Relaxed surfaces of YMgNi4 (F-43m)

Miller indices refer to the conventional cell with roughly a = 7.0 Å. A slab's termination, or an adsorbate's site, needn't be the most stable one. Unless it was free, the lattice is the bulk crystal's, which may come from another functional.

A (100) slab (6 Mg, 24 Ni and 6 Y atoms), relaxed in RPBE:
36
Lattice="7.0815 0 0 0 7.0815 0 0 0 25.9223" pbc="T T F"
Mg 5.311 1.77 7.737
Ni 2.764 1.004 8.667
Ni 0.777 2.536 8.667
Ni 6.077 4.319 8.665
Ni 4.545 6.303 8.665
Y 3.36 3.721 9.293
Y 0.181 6.901 9.293
Ni 4.451 0.906 10.342
Ni 6.171 2.634 10.342
Ni 0.841 4.385 10.353
Ni 2.699 6.238 10.353
Mg 1.77 1.77 11.152
Mg 5.311 5.311 11.153
Ni 6.222 0.861 12.065
Ni 4.401 2.68 12.065
Ni 2.66 4.421 12.08
Ni 0.881 6.202 12.08
Y 3.551 0 12.961
Y 7.071 3.541 12.961
Ni 0.881 0.88 13.843
Ni 2.66 2.661 13.843
Ni 4.401 4.402 13.857
Ni 6.222 6.22 13.857
Mg 5.311 1.77 14.769
Mg 1.77 5.311 14.77
Ni 2.699 0.844 15.569
Ni 0.841 2.697 15.569
Ni 6.171 4.447 15.581
Ni 4.451 6.175 15.581
Y 0.181 0.18 16.629
Y 3.36 3.36 16.629
Ni 4.545 0.779 17.258
Ni 6.077 2.762 17.258
Ni 0.777 4.545 17.256
Ni 2.764 6.077 17.256
Mg 5.311 5.311 18.185

A (100) slab with H added as an adsorbate (1 H, 6 Mg, 24 Ni and 6 Y atoms), relaxed in RPBE with the first 25 atoms held:
37
Lattice="7.0815 0 0 0 7.0815 0 0 0 25.9223" pbc="T T F"
Mg 5.311 1.77 6.487
Ni 2.764 1.004 7.417
Ni 0.777 2.536 7.417
Ni 6.077 4.319 7.415
Ni 4.545 6.303 7.415
Y 3.36 3.721 8.043
Y 0.181 6.901 8.043
Ni 4.451 0.906 9.092
Ni 6.171 2.634 9.092
Ni 0.841 4.385 9.103
Ni 2.699 6.238 9.103
Mg 1.77 1.77 9.902
Mg 5.311 5.311 9.903
Ni 6.222 0.861 10.815
Ni 4.401 2.68 10.815
Ni 2.66 4.421 10.83
Ni 0.881 6.202 10.83
Y 3.551 0 11.711
Y 7.071 3.541 11.711
Ni 0.881 0.88 12.593
Ni 2.66 2.661 12.593
Ni 4.401 4.402 12.607
Ni 6.222 6.22 12.607
Mg 5.311 1.77 13.519
Mg 1.77 5.311 13.52
Ni 2.695 0.838 14.313
Ni 0.838 2.7 14.328
Ni 6.179 4.458 14.327
Ni 4.45 6.165 14.339
Y 0.168 0.2 15.386
Y 3.372 3.339 15.407
Ni 4.528 0.771 16.034
Ni 6.065 2.794 16.041
Ni 0.782 4.557 15.989
Ni 2.757 6.064 15.99
Mg 5.308 5.323 16.925
H 4.925 2.074 16.994

A (100) slab with H added as an adsorbate (1 H, 6 Mg, 24 Ni and 6 Y atoms), relaxed in RPBE with the first 25 atoms held:
37
Lattice="7.0815 0 0 0 7.0815 0 0 0 25.9223" pbc="T T F"
Mg 5.311 1.77 6.487
Ni 2.764 1.004 7.417
Ni 0.777 2.536 7.417
Ni 6.077 4.319 7.415
Ni 4.545 6.303 7.415
Y 3.36 3.721 8.043
Y 0.181 6.901 8.043
Ni 4.451 0.906 9.092
Ni 6.171 2.634 9.092
Ni 0.841 4.385 9.103
Ni 2.699 6.238 9.103
Mg 1.77 1.77 9.902
Mg 5.311 5.311 9.903
Ni 6.222 0.861 10.815
Ni 4.401 2.68 10.815
Ni 2.66 4.421 10.83
Ni 0.881 6.202 10.83
Y 3.551 0 11.711
Y 7.071 3.541 11.711
Ni 0.881 0.88 12.593
Ni 2.66 2.661 12.593
Ni 4.401 4.402 12.607
Ni 6.222 6.22 12.607
Mg 5.311 1.77 13.519
Mg 1.77 5.311 13.52
Ni 2.698 0.837 14.32
Ni 0.843 2.704 14.32
Ni 6.176 4.457 14.331
Ni 4.446 6.165 14.331
Y 0.168 0.205 15.398
Y 3.373 3.336 15.398
Ni 4.546 0.759 16.036
Ni 6.076 2.782 16.036
Ni 0.783 4.559 15.987
Ni 2.758 6.064 15.987
Mg 5.311 5.311 16.92
H 5.311 1.77 17.081

A (100) slab with N added as an adsorbate (6 Mg, 1 N, 24 Ni and 6 Y atoms), relaxed in RPBE with the first 25 atoms held:
37
Lattice="7.0815 0 0 0 7.0815 0 0 0 25.9223" pbc="T T F"
Mg 5.311 1.77 6.487
Ni 2.764 1.004 7.417
Ni 0.777 2.536 7.417
Ni 6.077 4.319 7.415
Ni 4.545 6.303 7.415
Y 3.36 3.721 8.043
Y 0.181 6.901 8.043
Ni 4.451 0.906 9.092
Ni 6.171 2.634 9.092
Ni 0.841 4.385 9.103
Ni 2.699 6.238 9.103
Mg 1.77 1.77 9.902
Mg 5.311 5.311 9.903
Ni 6.222 0.861 10.815
Ni 4.401 2.68 10.815
Ni 2.66 4.421 10.83
Ni 0.881 6.202 10.83
Y 3.551 0 11.711
Y 7.071 3.541 11.711
Ni 0.881 0.88 12.593
Ni 2.66 2.661 12.593
Ni 4.401 4.402 12.607
Ni 6.222 6.22 12.607
Mg 5.311 1.77 13.519
Mg 1.77 5.311 13.52
Ni 2.707 0.862 14.307
Ni 0.836 2.725 14.321
Ni 4.434 6.176 14.312
Ni 6.147 4.444 14.376
Y 0.246 0.163 15.416
Y 3.39 3.385 15.36
Ni 4.458 0.751 16.045
Ni 0.8 4.537 16.014
Ni 2.763 6.041 15.988
Ni 6.125 2.786 16.196
N 5.942 1.163 16.891
Mg 5.319 5.383 16.925

A (100) slab with N added as an adsorbate (6 Mg, 1 N, 24 Ni and 6 Y atoms), relaxed in RPBE with the first 25 atoms held:
37
Lattice="7.0815 0 0 0 7.0815 0 0 0 25.9223" pbc="T T F"
Mg 5.311 1.77 6.487
Ni 2.764 1.004 7.417
Ni 0.777 2.536 7.417
Ni 6.077 4.319 7.415
Ni 4.545 6.303 7.415
Y 3.36 3.721 8.043
Y 0.181 6.901 8.043
Ni 4.451 0.906 9.092
Ni 6.171 2.634 9.092
Ni 0.841 4.385 9.103
Ni 2.699 6.238 9.103
Mg 1.77 1.77 9.902
Mg 5.311 5.311 9.903
Ni 6.222 0.861 10.815
Ni 4.401 2.68 10.815
Ni 2.66 4.421 10.83
Ni 0.881 6.202 10.83
Y 3.551 0 11.711
Y 7.071 3.541 11.711
Ni 0.881 0.88 12.593
Ni 2.66 2.661 12.593
Ni 4.401 4.402 12.607
Ni 6.222 6.22 12.607
Mg 5.311 1.77 13.519
Mg 1.77 5.311 13.52
Ni 2.739 0.889 14.332
Ni 0.802 2.652 14.332
Ni 6.133 4.427 14.317
Ni 4.489 6.196 14.317
Y 0.265 0.128 15.464
Y 3.276 3.412 15.464
Ni 4.7 0.79 15.997
Ni 5.923 2.751 15.997
Ni 0.566 4.295 16.112
Ni 2.975 6.327 16.112
N 1.77 5.311 16.77
Mg 5.311 5.311 16.934
